Relaxed structures: MgAl2Se4 on In2Se3-tet

In the stack, the two sheets are strained by up to about 3% to share a cell.

The stack (Al14In14Mg7Se49), relaxed in r2SCAN+rVV10:
84
Lattice="10.457 0 0 -5.2285 9.0561 0 0 0 33.8822" pbc="T T F"
Se -0.001 0 6.949
Se 6.724 1.292 6.945
Se 2.984 2.586 6.946
Se -0.748 3.881 6.947
Se 5.976 5.177 6.946
Se 2.241 6.467 6.947
Se -1.493 7.762 6.947
In 2.241 0.431 8.297
In 8.962 1.725 8.298
In 5.228 3.017 8.291
In 1.494 4.312 8.298
In -2.241 5.605 8.297
In 4.481 6.899 8.297
In 0.747 8.194 8.298
Se 4.481 0.866 9.999
Se 0.747 2.158 10
Se 7.469 3.446 10
Se 3.737 4.742 10.001
Se 0 6.037 10.004
Se -3.733 7.329 9.995
Se 2.983 8.623 9.998
In 4.481 0.869 12.506
In 0.746 2.165 12.506
In 7.472 3.443 12.508
In 3.737 4.743 12.508
In 0.001 6.035 12.513
In -3.729 7.327 12.501
In 2.974 8.621 12.505
Se 6.718 1.29 13.802
Se 2.983 2.592 13.798
Se -0.752 3.881 13.803
Se 5.987 5.172 13.788
Se 2.244 6.46 13.798
Se -1.49 7.774 13.789
Se 5.222 9.052 13.763
Se 4.049 1.455 17.347
Se 7.781 2.763 17.343
Se 1.062 4.05 17.345
Se 0.317 0.173 17.388
Se 4.779 5.347 17.359
Se -1.935 6.627 17.361
Se 1.804 7.939 17.35
Al 8.521 0.608 18.382
Al 1.813 1.899 18.384
Al 5.536 3.187 18.373
Al -1.181 4.477 18.38
Al 2.545 5.776 18.383
Al 6.285 7.064 18.387
Al -0.433 8.362 18.38
Se 8.52 0.606 20.673
Se 1.805 1.89 20.675
Se 5.546 3.187 20.664
Se -1.175 4.48 20.671
Se 2.542 5.78 20.674
Se 6.283 7.071 20.676
Se -0.438 8.367 20.671
Mg 0.296 0.168 22.107
Mg 4.046 1.476 22.104
Mg 7.79 2.767 22.106
Mg 1.065 4.037 22.108
Mg 4.793 5.342 22.079
Mg -1.933 6.641 22.086
Mg 1.795 7.95 22.118
Se 6.286 1.037 23.524
Se -0.437 2.325 23.527
Se 3.305 3.625 23.524
Se 7.03 4.916 23.52
Se 0.307 6.204 23.522
Se 4.042 7.494 23.522
Se -2.677 8.798 23.519
Al 6.286 1.031 25.82
Al -0.435 2.327 25.823
Al 3.3 3.62 25.82
Al 7.034 4.913 25.817
Al 0.309 6.207 25.817
Al 4.045 7.5 25.818
Al -2.676 8.795 25.815
Se 0.311 0.169 26.836
Se 4.045 1.464 26.838
Se 7.78 2.756 26.838
Se 1.058 4.051 26.839
Se 4.794 5.345 26.837
Se -1.931 6.64 26.838
Se 1.805 7.93 26.837
